Relaxed crystal structures

TiTeS (P3m1), relaxed in r2SCAN+D4:
{"group": "P3m1", "cell": {"a": 3.592, "c": 6.367}, "sites": [["Ti", "1a", 0, 0, 0], ["Te", "1b", "1/3", "2/3", 0.293], ["S", "1c", "2/3", "1/3", 0.8093]]}

TiS2 (P-3m1), relaxed in LDA:
{"group": "P-3m1", "cell": {"a": 3.316, "c": 5.436}, "sites": [["Ti", "1a", 0, 0, 0], ["S", "2d", "1/3", "2/3", 0.2613]]}

Ti2Ta2S5 (R3m), relaxed in r2SCAN+D4:
{"group": "R3m", "cell": {"a": 3.27, "c": 47.831}, "sites": [["Ti", "3a", 0, 0, 0.0335], ["Ti", "3a", 0, 0, 0.9664], ["Ta", "3a", 0, 0, 0.1014], ["Ta", "3a", 0, 0, 0.8985], ["S", "3a", 0, 0, 0.6666], ["S", "3a", 0, 0, 0.3998], ["S", "3a", 0, 0, 0.2667], ["S", "3a", 0, 0, 0.4674], ["S", "3a", 0, 0, 0.1992]]}

Ti3Ta2S7 (P3m1), relaxed in r2SCAN+D4:
{"group": "P3m1", "cell": {"a": 3.332, "c": 21.776}, "sites": [["S", "1b", "1/3", "2/3", 0], ["Ti", "1a", 0, 0, 0.0635], ["S", "1c", "2/3", "1/3", 0.139], ["Ti", "1a", 0, 0, 0.2097], ["S", "1b", "1/3", "2/3", 0.2805], ["Ti", "1a", 0, 0, 0.356], ["S", "1c", "2/3", "1/3", 0.4195], ["S", "1a", 0, 0, 0.563], ["Ta", "1b", "1/3", "2/3", 0.6337], ["S", "1a", 0, 0, 0.7091], ["Ta", "1b", "1/3", "2/3", 0.7845], ["S", "1a", 0, 0, 0.8552]]}

TiMoS (P4/nmm), relaxed in r2SCAN+D4:
{"group": "P4/nmm", "origin": 2, "cell": {"a": 3.238, "c": 9.176}, "sites": [["Mo", "2c", 0.25, 0.25, 0.0762], ["Ti", "2c", 0.25, 0.25, 0.7414], ["S", "2c", 0.25, 0.25, 0.3534]]}

TiMoTe (P4/nmm), relaxed in r2SCAN+D4:
{"group": "P4/nmm", "origin": 2, "cell": {"a": 3.391, "c": 10.5}, "sites": [["Mo", "2c", 0.25, 0.25, 0.0678], ["Ti", "2c", 0.25, 0.25, 0.7906], ["Te", "2c", 0.25, 0.25, 0.3454]]}

TiMo2 (I4/mmm), relaxed in r2SCAN+D4:
{"group": "I4/mmm", "cell": {"a": 3.129, "c": 9.552}, "sites": [["Ti", "2a", 0, 0, 0], ["Mo", "4e", 0, 0, 0.3266]]}

Bi2Ti2S5 (P-3m1), relaxed in r2SCAN+D4:
{"group": "P-3m1", "cell": {"a": 3.452, "c": 18.572}, "sites": [["S", "1a", 0, 0, 0], ["Bi", "2d", "1/3", "2/3", 0.1114], ["S", "2d", "2/3", "1/3", 0.2693], ["Ti", "2c", 0, 0, 0.3468], ["S", "2d", "1/3", "2/3", 0.4201]]}

Bi2Ti2S5 (P-6m2), relaxed in r2SCAN+D4:
{"group": "P-6m2", "cell": {"a": 3.442, "c": 19.03}, "sites": [["S", "1a", 0, 0, 0], ["Bi", "2h", "1/3", "2/3", 0.1105], ["S", "2i", "2/3", "1/3", 0.2638], ["Ti", "2g", 0, 0, 0.3398], ["S", "2h", "1/3", "2/3", 0.4113]]}

Ti2PoS3 (P-6m2), relaxed in rev-vdW-DF2:
{"group": "P-6m2", "cell": {"a": 3.371, "c": 12.663}, "sites": [["S", "1a", 0, 0, 0], ["Ti", "2h", "1/3", "2/3", 0.1266], ["S", "2i", "2/3", "1/3", 0.2364], ["Po", "1d", "1/3", "2/3", 0.5]]}

Bi2Ti2PoS4 (P-6m2), relaxed in r2SCAN+D4:
{"group": "P-6m2", "cell": {"a": 3.398, "c": 21.944}, "sites": [["Bi", "2h", "1/3", "2/3", 0.0693], ["S", "2i", "2/3", "1/3", 0.2095], ["Ti", "2g", 0, 0, 0.275], ["S", "2h", "1/3", "2/3", 0.3387], ["Po", "1b", 0, 0, 0.5]]}

Bi2Ti2Po2S3 (P-6m2), relaxed in rev-vdW-DF2:
{"group": "P-6m2", "cell": {"a": 3.41, "c": 22.058}, "sites": [["S", "1a", 0, 0, 0], ["Ti", "2h", "1/3", "2/3", 0.0719], ["S", "2i", "2/3", "1/3", 0.1347], ["Po", "2h", "1/3", "2/3", 0.2797], ["Bi", "2h", "1/3", "2/3", 0.4232]]}

Bi2Ti2Po2S3 (P-6m2), relaxed in LDA:
{"group": "P-6m2", "cell": {"a": 3.34, "c": 21.459}, "sites": [["S", "1a", 0, 0, 0], ["Ti", "2h", "1/3", "2/3", 0.0722], ["S", "2i", "2/3", "1/3", 0.1374], ["Po", "2h", "1/3", "2/3", 0.2769], ["Bi", "2h", "1/3", "2/3", 0.4219]]}

Bi2Ti2PoS4 (P-6m2), relaxed in r2SCAN+D4:
{"group": "P-6m2", "cell": {"a": 3.413, "c": 21.512}, "sites": [["Po", "1c", "1/3", "2/3", 0], ["Bi", "2h", "1/3", "2/3", 0.1488], ["S", "2i", "2/3", "1/3", 0.2889], ["Ti", "2g", 0, 0, 0.3559], ["S", "2h", "1/3", "2/3", 0.4202]]}
